Relaxed surfaces of Ti2ScN3 (C2/m)

Miller indices refer to the conventional cell with roughly a = 5.3 Å, b = 9.2 Å, c = 5.3 Å, beta = 109.5°. A slab's termination, or an adsorbate's site, needn't be the most stable one. Unless it was free, the lattice is the bulk crystal's, which may come from another functional.

A (131) slab (24 N, 8 Sc and 16 Ti atoms), relaxed in RPBE:
48
Lattice="6.8875 0 0 2.7786 8.2613 0 0 0 21.5132" pbc="T T F"
N 5.801 0.365 7.465
N 1.728 1.78 7.487
N 4.478 3.04 7.456
N 7.295 4.458 7.503
Sc 5.177 5.144 7.487
N 3.039 5.819 7.468
N 5.95 7.256 7.459
Sc 3.806 7.936 7.483
Ti 3.81 1.044 7.664
Ti 6.579 2.422 7.677
Ti 2.382 3.781 7.662
Ti 7.933 6.52 7.654
N 3.763 1.015 9.644
N 2.38 3.799 9.606
N 5.195 5.197 9.638
N 7.939 6.51 9.599
N 3.847 7.916 9.639
Sc 5.876 0.339 9.709
Ti 1.732 1.668 9.713
N 6.595 2.427 9.65
Sc 4.488 3.115 9.708
Ti 7.206 4.489 9.722
Ti 3.191 5.885 9.716
Ti 5.839 7.235 9.706
Ti 3.728 1.008 11.798
Ti 6.601 2.403 11.791
Sc 2.431 3.777 11.805
Ti 5.187 5.224 11.801
Sc 7.93 6.553 11.804
Ti 3.859 7.918 11.807
N 5.868 0.382 11.914
N 1.724 1.695 11.875
N 4.539 3.094 11.907
N 7.212 4.465 11.863
N 3.156 5.877 11.87
N 5.851 7.237 11.874
Ti 7.227 4.47 13.836
Ti 3.109 5.848 13.849
Ti 5.873 0.372 13.86
Ti 4.537 3.111 13.851
N 3.88 1.074 14.045
Sc 1.742 1.748 14.027
N 6.511 2.434 14.01
N 5.191 5.112 14.027
N 8.006 6.527 14.049
Sc 5.891 7.218 14.031
N 2.441 3.852 14.058
N 3.748 7.897 14.054

A (131) slab with H added as an adsorbate (1 H, 24 N, 8 Sc and 16 Ti atoms), relaxed in RPBE with the first 24 atoms held:
49
Lattice="6.8875 0 0 2.7786 8.2613 0 0 0 21.5132" pbc="T T F"
N 5.801 0.365 6.215
N 1.728 1.78 6.237
N 4.478 3.04 6.206
Sc 5.177 5.144 6.237
N 3.039 5.819 6.218
N 5.95 7.256 6.209
Sc 3.806 7.936 6.233
N 7.295 4.458 6.253
Ti 3.81 1.044 6.414
Ti 6.579 2.422 6.427
Ti 2.382 3.781 6.412
Ti 7.933 6.52 6.404
N 7.939 6.51 8.349
N 3.763 1.015 8.394
N 6.595 2.427 8.4
N 2.38 3.799 8.356
N 5.195 5.197 8.388
N 3.847 7.916 8.389
Sc 5.876 0.339 8.459
Ti 1.732 1.668 8.463
Sc 4.488 3.115 8.458
Ti 7.206 4.489 8.472
Ti 3.191 5.885 8.466
Ti 5.839 7.235 8.456
Ti 6.609 2.44 10.548
Ti 3.728 1.001 10.557
N 1.727 1.699 10.634
Sc 2.409 3.785 10.572
N 7.215 4.462 10.602
Ti 5.215 5.217 10.561
N 3.161 5.877 10.626
Sc 7.922 6.524 10.567
N 5.852 7.238 10.635
Ti 3.864 7.922 10.563
N 5.871 0.38 10.663
N 4.54 3.098 10.659
Ti 5.875 0.366 12.6
Ti 4.536 3.117 12.606
Ti 3.122 5.851 12.605
N 6.51 2.421 12.727
N 5.179 5.12 12.745
N 3.882 1.075 12.781
Sc 1.742 1.758 12.807
N 2.484 3.846 12.782
Ti 7.233 4.475 12.805
N 8.024 6.558 12.784
Sc 5.901 7.217 12.814
N 3.758 7.9 12.788
H 7.224 4.445 14.585

A (131) slab with H added as an adsorbate (1 H, 24 N, 8 Sc and 16 Ti atoms), relaxed in RPBE with the first 24 atoms held:
49
Lattice="6.8875 0 0 2.7786 8.2613 0 0 0 21.5132" pbc="T T F"
N 5.801 0.365 6.215
N 1.728 1.78 6.237
N 4.478 3.04 6.206
Sc 5.177 5.144 6.237
N 3.039 5.819 6.218
N 5.95 7.256 6.209
Sc 3.806 7.936 6.233
N 7.295 4.458 6.253
Ti 3.81 1.044 6.414
Ti 6.579 2.422 6.427
Ti 2.382 3.781 6.412
Ti 7.933 6.52 6.404
N 7.939 6.51 8.349
N 3.763 1.015 8.394
N 6.595 2.427 8.4
N 2.38 3.799 8.356
N 5.195 5.197 8.388
N 3.847 7.916 8.389
Sc 5.876 0.339 8.459
Ti 1.732 1.668 8.463
Sc 4.488 3.115 8.458
Ti 7.206 4.489 8.472
Ti 3.191 5.885 8.466
Ti 5.839 7.235 8.456
Ti 6.635 2.393 10.544
N 5.869 0.386 10.645
Ti 3.699 0.99 10.572
Sc 2.426 3.76 10.573
N 7.213 4.468 10.627
Ti 5.195 5.27 10.557
N 3.149 5.87 10.618
Sc 7.915 6.558 10.569
Ti 3.869 7.921 10.588
N 1.726 1.694 10.652
N 4.549 3.109 10.656
N 5.847 7.245 10.656
Ti 5.878 0.389 12.585
Ti 4.552 3.122 12.587
Ti 7.228 4.47 12.606
Ti 3.095 5.848 12.595
N 3.933 1.109 12.656
N 3.698 7.87 12.666
N 6.53 2.43 12.767
N 2.454 3.839 12.814
N 5.193 5.133 12.775
N 7.997 6.536 12.809
Sc 1.786 1.695 12.966
Sc 5.87 7.282 12.974
H 2.443 0.351 14.505

A (131) slab with H added as an adsorbate (1 H, 24 N, 8 Sc and 16 Ti atoms), relaxed in RPBE with the first 24 atoms held:
49
Lattice="6.8875 0 0 2.7786 8.2613 0 0 0 21.5132" pbc="T T F"
N 5.801 0.365 6.215
N 1.728 1.78 6.237
N 4.478 3.04 6.206
Sc 5.177 5.144 6.237
N 3.039 5.819 6.218
N 5.95 7.256 6.209
Sc 3.806 7.936 6.233
N 7.295 4.458 6.253
Ti 3.81 1.044 6.414
Ti 6.579 2.422 6.427
Ti 2.382 3.781 6.412
Ti 7.933 6.52 6.404
N 7.939 6.51 8.349
N 3.763 1.015 8.394
N 6.595 2.427 8.4
N 2.38 3.799 8.356
N 5.195 5.197 8.388
N 3.847 7.916 8.389
Sc 5.876 0.339 8.459
Ti 1.732 1.668 8.463
Sc 4.488 3.115 8.458
Ti 7.206 4.489 8.472
Ti 3.191 5.885 8.466
Ti 5.839 7.235 8.456
Ti 3.729 0.993 10.531
Ti 6.595 2.402 10.535
Sc 2.424 3.776 10.549
Ti 5.194 5.234 10.537
N 1.722 1.696 10.612
N 4.532 3.089 10.642
N 7.21 4.467 10.603
N 3.155 5.87 10.607
Sc 7.937 6.553 10.557
N 5.86 7.236 10.622
Ti 3.852 7.912 10.552
N 5.866 0.383 10.66
Ti 5.889 0.503 12.603
Ti 4.505 3.101 12.584
Ti 7.147 4.38 12.573
Ti 3.228 5.776 12.577
N 3.877 1.07 12.806
Sc 1.759 1.755 12.768
N 6.519 2.429 12.773
N 2.451 3.853 12.813
N 5.178 5.119 12.772
Sc 5.837 7.255 12.76
N 3.742 7.894 12.824
N 7.988 6.512 12.966
H 8.106 6.508 13.991

A (10-1) slab (24 N, 8 Sc and 16 Ti atoms), relaxed in RPBE:
48
Lattice="6.161 0 0 0 9.223 0 0 0 21.5036" pbc="T T F"
N 1.623 0 7.479
N 4.538 0 7.467
Sc 0.002 1.563 7.481
N 1.579 3.11 7.452
N 4.585 3.111 7.475
N 1.579 6.113 7.452
N 4.585 6.112 7.475
Sc 0.002 7.66 7.481
Ti 3.094 1.539 7.646
Ti 3.094 7.684 7.646
Ti 3.087 4.611 7.667
Ti 6.12 4.611 7.662
N 3.094 1.512 9.598
N 6.133 1.516 9.631
N 3.126 4.611 9.642
N 3.094 7.711 9.598
N 6.133 7.707 9.631
Ti 1.479 0 9.69
Ti 4.663 0 9.726
Sc 1.515 3.064 9.703
Ti 4.637 3.058 9.698
N 6.106 4.611 9.658
Sc 1.515 6.159 9.703
Ti 4.637 6.165 9.698
N 4.652 0 11.845
Sc 3.082 1.547 11.801
Ti 6.121 1.553 11.806
Ti 3.118 4.611 11.814
Ti 6.095 4.611 11.778
Sc 3.082 7.676 11.801
Ti 6.121 7.67 11.806
N 1.472 0 11.861
N 1.503 3.1 11.906
N 4.625 3.095 11.873
N 1.503 6.123 11.906
N 4.625 6.128 11.873
Ti 1.511 0 13.837
Ti 4.638 0 13.842
Ti 1.504 3.073 13.858
Ti 1.504 6.15 13.858
N 0.012 1.5 14.029
Sc 4.595 3.049 14.023
N 0.059 4.611 14.037
N 2.974 4.611 14.024
Sc 4.595 6.174 14.023
N 0.012 7.723 14.029
N 3.018 1.501 14.052
N 3.018 7.722 14.052

A (10-1) slab with H added as an adsorbate (1 H, 24 N, 8 Sc and 16 Ti atoms), relaxed in RPBE with the first 24 atoms held:
49
Lattice="6.161 0 0 0 9.223 0 0 0 21.5036" pbc="T T F"
N 1.623 0 6.229
N 4.538 0 6.217
Sc 0.002 1.563 6.231
N 1.579 3.11 6.202
N 4.585 3.111 6.225
N 1.579 6.113 6.202
N 4.585 6.112 6.225
Sc 0.002 7.66 6.231
Ti 3.094 1.539 6.396
Ti 3.087 4.611 6.417
Ti 6.12 4.611 6.412
Ti 3.094 7.684 6.396
N 3.094 1.512 8.348
N 3.094 7.711 8.348
Ti 1.479 0 8.44
N 6.133 1.516 8.381
Ti 4.637 3.058 8.448
N 3.126 4.611 8.392
N 6.106 4.611 8.408
Ti 4.637 6.165 8.448
N 6.133 7.707 8.381
Ti 4.663 0 8.476
Sc 1.515 3.064 8.453
Sc 1.515 6.159 8.453
Ti 6.093 4.611 10.532
N 1.467 0 10.619
N 4.655 0 10.593
Sc 3.095 1.531 10.561
Ti 6.104 1.53 10.559
N 4.626 3.093 10.632
Ti 3.128 4.611 10.562
N 4.626 6.13 10.632
Sc 3.095 7.692 10.561
Ti 6.104 7.693 10.559
N 1.504 3.096 10.656
N 1.504 6.127 10.656
Ti 1.498 0 12.604
Ti 1.508 3.067 12.597
Ti 1.508 6.156 12.597
N 0.021 1.51 12.742
N 0.021 7.713 12.742
Ti 4.618 0 12.809
N 2.989 1.519 12.785
Sc 4.595 3.047 12.797
N 0.055 4.611 12.775
N 2.979 4.611 12.757
Sc 4.595 6.176 12.797
N 2.989 7.704 12.785
H 4.652 0 14.587

A (10-1) slab with H added as an adsorbate (1 H, 24 N, 8 Sc and 16 Ti atoms), relaxed in RPBE with the first 24 atoms held:
49
Lattice="6.161 0 0 0 9.223 0 0 0 21.5036" pbc="T T F"
N 1.623 0 6.229
N 4.538 0 6.217
Sc 0.002 1.563 6.231
N 1.579 3.11 6.202
N 4.585 3.111 6.225
N 1.579 6.113 6.202
N 4.585 6.112 6.225
Sc 0.002 7.66 6.231
Ti 3.094 1.539 6.396
Ti 3.087 4.611 6.417
Ti 6.12 4.611 6.412
Ti 3.094 7.684 6.396
N 3.094 1.512 8.348
N 3.094 7.711 8.348
Ti 1.479 0 8.44
N 6.133 1.516 8.381
Ti 4.637 3.058 8.448
N 3.126 4.611 8.392
N 6.106 4.611 8.408
Ti 4.637 6.165 8.448
N 6.133 7.707 8.381
Ti 4.663 0 8.476
Sc 1.515 3.064 8.453
Sc 1.515 6.159 8.453
Ti 6.087 4.612 10.548
N 1.468 0 10.624
N 4.651 0 10.612
Sc 3.095 1.556 10.566
Ti 6.101 1.564 10.561
N 1.502 3.088 10.638
N 4.626 3.1 10.649
Ti 3.144 4.611 10.578
N 1.502 6.135 10.638
N 4.626 6.123 10.649
Sc 3.095 7.668 10.566
Ti 6.101 7.659 10.561
Ti 1.512 0 12.592
Ti 4.634 0 12.611
Ti 1.493 3.077 12.578
N 2.913 4.612 12.639
Ti 1.494 6.146 12.578
N 0.109 4.612 12.657
N 0 1.508 12.779
N 3.014 1.507 12.813
N 0 7.715 12.779
N 3.015 7.716 12.813
Sc 4.585 3.116 12.958
Sc 4.585 6.108 12.958
H 4.582 4.612 14.489

A (10-1) slab with H added as an adsorbate (1 H, 24 N, 8 Sc and 16 Ti atoms), relaxed in RPBE with the first 24 atoms held:
49
Lattice="6.161 0 0 0 9.223 0 0 0 21.5036" pbc="T T F"
N 1.623 0 6.229
N 4.538 0 6.217
Sc 0.002 1.563 6.231
N 1.579 3.11 6.202
N 4.585 3.111 6.225
N 1.579 6.113 6.202
N 4.585 6.112 6.225
Sc 0.002 7.66 6.231
Ti 3.094 1.539 6.396
Ti 3.087 4.611 6.417
Ti 6.12 4.611 6.412
Ti 3.094 7.684 6.396
N 3.094 1.512 8.348
N 3.094 7.711 8.348
Ti 1.479 0 8.44
N 6.133 1.516 8.381
Ti 4.637 3.058 8.448
N 3.126 4.611 8.392
N 6.106 4.611 8.408
Ti 4.637 6.165 8.448
N 6.133 7.707 8.381
Ti 4.663 0 8.476
Sc 1.515 3.064 8.453
Sc 1.515 6.159 8.453
Sc 3.08 1.544 10.54
Ti 3.111 4.6 10.545
Ti 6.096 4.609 10.508
Sc 3.086 7.68 10.538
Ti 6.128 7.687 10.543
N 1.479 0.002 10.592
N 4.652 0.002 10.578
Ti 6.129 1.562 10.552
N 1.508 3.108 10.649
N 4.62 3.093 10.621
N 1.505 6.128 10.644
N 4.626 6.129 10.606
Ti 1.467 3.196 12.595
Ti 1.515 6.18 12.596
Ti 1.452 9.15 12.558
Ti 4.714 9.169 12.571
Sc 4.642 3.093 12.746
N 0.017 1.495 12.791
N 0.05 4.615 12.798
N 2.972 4.61 12.786
Sc 4.587 6.174 12.752
N 0.012 7.716 12.79
N 3.017 7.729 12.806
N 3.032 1.505 12.98
H 2.972 1.439 14.01
